Relaxed crystal structures

Sn17GeSe36 (P-3m1), relaxed in r2SCAN+rVV10:
{"group": "P-3m1", "cell": {"a": 11.442, "c": 12.458}, "sites": [["Ge", "1a", 0, 0, 0], ["Sn", "6g", 0.3316, 0, 0], ["Sn", "2d", "1/3", "2/3", 0.001], ["Sn", "1b", 0, 0, 0.5], ["Sn", "6h", 0.3332, 0, 0.5], ["Sn", "2d", "1/3", "2/3", 0.4981], ["Se", "6i", 0.1058, 0.8942, 0.1232], ["Se", "6i", 0.4446, 0.5554, 0.1269], ["Se", "6i", 0.7777, 0.2223, 0.1262], ["Se", "6i", 0.1112, 0.8888, 0.6267], ["Se", "6i", 0.444, 0.556, 0.626], ["Se", "6i", 0.7783, 0.2217, 0.6277]]}

NiSn17Se36 (P-3m1), relaxed in r2SCAN+rVV10:
{"group": "P-3m1", "cell": {"a": 11.427, "c": 12.391}, "sites": [["Ni", "1a", 0, 0, 0], ["Sn", "6g", 0.3311, 0, 0], ["Sn", "2d", "1/3", "2/3", 0.0003], ["Sn", "1b", 0, 0, 0.5], ["Sn", "6h", 0.333, 0, 0.5], ["Sn", "2d", "1/3", "2/3", 0.4951], ["Se", "6i", 0.1002, 0.8998, 0.1167], ["Se", "6i", 0.4446, 0.5554, 0.1277], ["Se", "6i", 0.7773, 0.2227, 0.127], ["Se", "6i", 0.1111, 0.8889, 0.6277], ["Se", "6i", 0.4434, 0.5566, 0.6256], ["Se", "6i", 0.7791, 0.2209, 0.6298]]}

CoSn17Se35Br (Cm), relaxed in r2SCAN+rVV10:
{"group": "Cm", "cell": {"a": 19.808, "b": 11.442, "c": 12.434, "beta": 90.03}, "sites": [["Co", "2a", 0, 0, 0], ["Sn", "4b", 0.1647, 0.1646, 0.0011], ["Sn", "4b", 0.8348, 0.1633, 0.0033], ["Sn", "4b", 0.0029, 0.3198, -0.0046], ["Sn", "2a", 0.3273, 0, -0.0051], ["Sn", "2a", 0.6668, 0, 0.0049], ["Sn", "2a", -0.0004, 0, 0.5026], ["Sn", "4b", 0.1662, 0.1666, 0.5025], ["Sn", "4b", 0.8331, 0.1666, 0.5024], ["Sn", "4b", -0.0004, 0.3331, 0.5029], ["Sn", "2a", 0.333, 0, 0.4995], ["Sn", "2a", 0.6663, 0, 0.5061], ["Se", "2a", 0.0999, 0, 0.1156], ["Se", "4b", 0.9506, 0.1497, 0.1168], ["Br", "2a", 0.4441, 0, 0.1362], ["Se", "4b", 0.7781, 0.335, 0.1273], ["Se", "2a", 0.7767, 0, 0.1323], ["Se", "4b", 0.6098, 0.1663, 0.1292], ["Se", "2a", 0.8993, 0, 0.8861], ["Se", "4b", 0.0509, 0.1462, 0.8812], ["Se", "2a", 0.5536, 0, 0.8797], ["Se", "4b", 0.2219, 0.3335, 0.8768], ["Se", "2a", 0.2209, 0, 0.8692], ["Se", "4b", 0.3894, 0.1633, 0.8779], ["Se", "2a", 0.1109, 0, 0.6293], ["Se", "4b", 0.9439, 0.1666, 0.63], ["Se", "2a", 0.4435, 0, 0.6284], ["Se", "4b", 0.778, 0.334, 0.6284], ["Se", "2a", 0.7783, 0, 0.6308], ["Se", "4b", 0.6104, 0.1679, 0.6314], ["Se", "2a", 0.8887, 0, 0.3753], ["Se", "4b", 0.0551, 0.1666, 0.3756], ["Se", "2a", 0.5559, 0, 0.3773], ["Se", "4b", 0.2214, 0.3341, 0.3767], ["Se", "2a", 0.2211, 0, 0.3743], ["Se", "4b", 0.3889, 0.1681, 0.3744]]}

CoSn17Se35F (Cm), relaxed in r2SCAN+rVV10:
{"group": "Cm", "cell": {"a": 19.852, "b": 11.378, "c": 12.365, "beta": 90.2}, "sites": [["Co", "2a", 0.996, 0, 0.997], ["Sn", "4b", 0.171, 0.1625, 0.0021], ["Sn", "4b", 0.8361, 0.1663, 0.0028], ["Sn", "4b", 0.0041, 0.3283, 0.0058], ["Sn", "2a", 0.3396, 0, 0.0025], ["Sn", "2a", 0.6698, 0, 0.0081], ["Sn", "2a", 0.0055, 0, 0.5039], ["Sn", "4b", 0.1719, 0.1663, 0.5034], ["Sn", "4b", 0.8389, 0.1665, 0.5048], ["Sn", "4b", 0.0054, 0.3331, 0.5021], ["Sn", "2a", 0.3386, 0, 0.4997], ["Sn", "2a", 0.6719, 0, 0.5074], ["F", "2a", 0.1395, 0, 0.0877], ["Se", "4b", 0.9536, 0.1443, 0.1162], ["Se", "2a", 0.4496, 0, 0.1326], ["Se", "4b", 0.7815, 0.3355, 0.1305], ["Se", "2a", 0.7805, 0, 0.1329], ["Se", "4b", 0.6161, 0.1738, 0.1344], ["Se", "2a", 0.9022, 0, 0.8865], ["Se", "4b", 0.0551, 0.146, 0.8926], ["Se", "2a", 0.5594, 0, 0.8808], ["Se", "4b", 0.2243, 0.3342, 0.8762], ["Se", "2a", 0.2278, 0, 0.8747], ["Se", "4b", 0.393, 0.1668, 0.8754], ["Se", "2a", 0.1167, 0, 0.6316], ["Se", "4b", 0.9505, 0.1672, 0.6318], ["Se", "2a", 0.4494, 0, 0.6288], ["Se", "4b", 0.7836, 0.3348, 0.6302], ["Se", "2a", 0.7844, 0, 0.6343], ["Se", "4b", 0.6157, 0.1681, 0.6323], ["Se", "2a", 0.8938, 0, 0.3766], ["Se", "4b", 0.0607, 0.1653, 0.3749], ["Se", "2a", 0.5618, 0, 0.3758], ["Se", "4b", 0.2273, 0.3346, 0.3779], ["Se", "2a", 0.2264, 0, 0.3738], ["Se", "4b", 0.3943, 0.1689, 0.374]]}

NiSn17OSe35 (Cm), relaxed in r2SCAN+rVV10:
{"group": "Cm", "cell": {"a": 19.695, "b": 11.364, "c": 12.403, "beta": 89.93}, "sites": [["Ni", "2a", 0.996, 0, 0.997], ["Sn", "4b", 0.1509, 0.1517, 0.0069], ["Sn", "4b", 0.8243, 0.1667, 0.0074], ["Sn", "4b", -0.009, 0.3312, 0.0037], ["Sn", "2a", 0.3239, 0, 0.0063], ["Sn", "2a", 0.6586, 0, 0.0056], ["Sn", "2a", -0.0082, 0, 0.5043], ["Sn", "4b", 0.1582, 0.1662, 0.5046], ["Sn", "4b", 0.8251, 0.1663, 0.5042], ["Sn", "4b", -0.0083, 0.3329, 0.5028], ["Sn", "2a", 0.3249, 0, 0.4993], ["Sn", "2a", 0.6584, 0, 0.5092], ["O", "2a", 0.0987, 0, 0.064], ["Se", "4b", 0.9454, 0.146, 0.1182], ["Se", "2a", 0.4358, 0, 0.1329], ["Se", "4b", 0.7657, 0.3368, 0.1337], ["Se", "2a", 0.7691, 0, 0.1353], ["Se", "4b", 0.6014, 0.1722, 0.1322], ["Se", "2a", 0.8937, 0, 0.8908], ["Se", "4b", 0.0411, 0.1547, 0.8808], ["Se", "2a", 0.547, 0, 0.8777], ["Se", "4b", 0.2128, 0.3315, 0.8809], ["Se", "2a", 0.2148, 0, 0.8756], ["Se", "4b", 0.379, 0.1666, 0.8788], ["Se", "2a", 0.1027, 0, 0.6328], ["Se", "4b", 0.936, 0.1671, 0.6318], ["Se", "2a", 0.4352, 0, 0.6293], ["Se", "4b", 0.77, 0.3347, 0.6303], ["Se", "2a", 0.771, 0, 0.6347], ["Se", "4b", 0.6018, 0.1685, 0.6339], ["Se", "2a", 0.8809, 0, 0.376], ["Se", "4b", 0.0477, 0.1654, 0.3757], ["Se", "2a", 0.5486, 0, 0.3774], ["Se", "4b", 0.2133, 0.3349, 0.3784], ["Se", "2a", 0.2126, 0, 0.3746], ["Se", "4b", 0.3811, 0.1689, 0.3736]]}

CoSn17Se35F (Cm), relaxed in LDA:
{"group": "Cm", "cell": {"a": 19.791, "b": 11.318, "c": 11.563, "beta": 90.34}, "sites": [["Co", "2a", 0.996, 0, 0.997], ["Sn", "4b", 0.1717, 0.1619, 0.009], ["Sn", "4b", 0.8355, 0.1664, 0.006], ["Sn", "4b", 0.0047, 0.3282, 0.0108], ["Sn", "2a", 0.3405, 0, 0.009], ["Sn", "2a", 0.6702, 0, 0.0141], ["Sn", "2a", 0.0067, 0, 0.5102], ["Sn", "4b", 0.173, 0.166, 0.5086], ["Sn", "4b", 0.8404, 0.1663, 0.5124], ["Sn", "4b", 0.0069, 0.333, 0.5049], ["Sn", "2a", 0.3397, 0, 0.4993], ["Sn", "2a", 0.673, 0, 0.5186], ["F", "2a", 0.1432, 0, 0.1021], ["Se", "4b", 0.9552, 0.1393, 0.1231], ["Se", "2a", 0.4509, 0, 0.1474], ["Se", "4b", 0.7827, 0.3341, 0.1452], ["Se", "2a", 0.7808, 0, 0.1464], ["Se", "4b", 0.6168, 0.1735, 0.1492], ["Se", "2a", 0.9031, 0, 0.8831], ["Se", "4b", 0.0555, 0.1433, 0.892], ["Se", "2a", 0.5595, 0, 0.8779], ["Se", "4b", 0.2236, 0.3333, 0.8724], ["Se", "2a", 0.2289, 0, 0.8728], ["Se", "4b", 0.3936, 0.1657, 0.8719], ["Se", "2a", 0.1183, 0, 0.6461], ["Se", "4b", 0.9528, 0.1682, 0.6465], ["Se", "2a", 0.45, 0, 0.6388], ["Se", "4b", 0.7853, 0.3372, 0.6428], ["Se", "2a", 0.7876, 0, 0.6533], ["Se", "4b", 0.6156, 0.1702, 0.6475], ["Se", "2a", 0.8948, 0, 0.3749], ["Se", "4b", 0.0618, 0.1635, 0.3709], ["Se", "2a", 0.565, 0, 0.3722], ["Se", "4b", 0.2284, 0.3367, 0.3779], ["Se", "2a", 0.2263, 0, 0.3684], ["Se", "4b", 0.3957, 0.1722, 0.3684]]}

Sn17BSe35F (Cm), relaxed in r2SCAN+rVV10:
{"group": "Cm", "cell": {"a": 19.914, "b": 11.384, "c": 12.459, "beta": 90.73}, "sites": [["B", "2a", 0.996, 0, 0.997], ["Sn", "4b", 0.2186, 0.1618, -0.0652], ["Sn", "4b", 0.8815, 0.1698, -0.0505], ["Sn", "4b", 0.057, 0.3255, -0.0648], ["Sn", "2a", 0.3891, 0, -0.0556], ["Sn", "2a", 0.7174, 0, -0.0546], ["Sn", "2a", 0.056, 0, 0.4472], ["Sn", "4b", 0.2223, 0.1667, 0.4463], ["Sn", "4b", 0.8892, 0.1663, 0.4466], ["Sn", "4b", 0.0561, 0.3334, 0.4449], ["Sn", "2a", 0.3889, 0, 0.443], ["Sn", "2a", 0.7223, 0, 0.4455], ["F", "2a", 0.1926, 0, 0.021], ["Se", "4b", 0.999, 0.1489, 0.0768], ["Se", "2a", 0.5015, 0, 0.0657], ["Se", "4b", 0.8282, 0.3382, 0.0709], ["Se", "2a", 0.8267, 0, 0.075], ["Se", "4b", 0.664, 0.1751, 0.0704], ["Se", "2a", 0.956, 0, 0.8492], ["Se", "4b", 0.1105, 0.161, 0.8192], ["Se", "2a", 0.6082, 0, 0.8153], ["Se", "4b", 0.276, 0.3369, 0.8172], ["Se", "2a", 0.2797, 0, 0.8122], ["Se", "4b", 0.4415, 0.172, 0.8201], ["Se", "2a", 0.168, 0, 0.5737], ["Se", "4b", 1.0014, 0.1672, 0.5731], ["Se", "2a", 0.5003, 0, 0.5711], ["Se", "4b", 0.8347, 0.334, 0.5716], ["Se", "2a", 0.8351, 0, 0.5737], ["Se", "4b", 0.6677, 0.1657, 0.5722], ["Se", "2a", 0.9436, 0, 0.3204], ["Se", "4b", 0.1108, 0.1654, 0.3193], ["Se", "2a", 0.6102, 0, 0.3176], ["Se", "4b", 0.2773, 0.3332, 0.3193], ["Se", "2a", 0.2762, 0, 0.3182], ["Se", "4b", 0.4441, 0.1678, 0.3179]]}

PdSn17Se36 (P-3m1), relaxed in r2SCAN+rVV10:
{"group": "P-3m1", "cell": {"a": 11.45, "c": 12.394}, "sites": [["Pd", "1a", 0, 0, 0], ["Sn", "6g", 0.3325, 0, 0], ["Sn", "2d", "1/3", "2/3", -0.0008], ["Sn", "1b", 0, 0, 0.5], ["Sn", "6h", 0.3331, 0, 0.5], ["Sn", "2d", "1/3", "2/3", 0.4962], ["Se", "6i", 0.1041, 0.8959, 0.1193], ["Se", "6i", 0.4444, 0.5556, 0.1274], ["Se", "6i", 0.7773, 0.2227, 0.1274], ["Se", "6i", 0.1111, 0.8889, 0.6274], ["Se", "6i", 0.4436, 0.5564, 0.6258], ["Se", "6i", 0.7789, 0.2211, 0.6291]]}
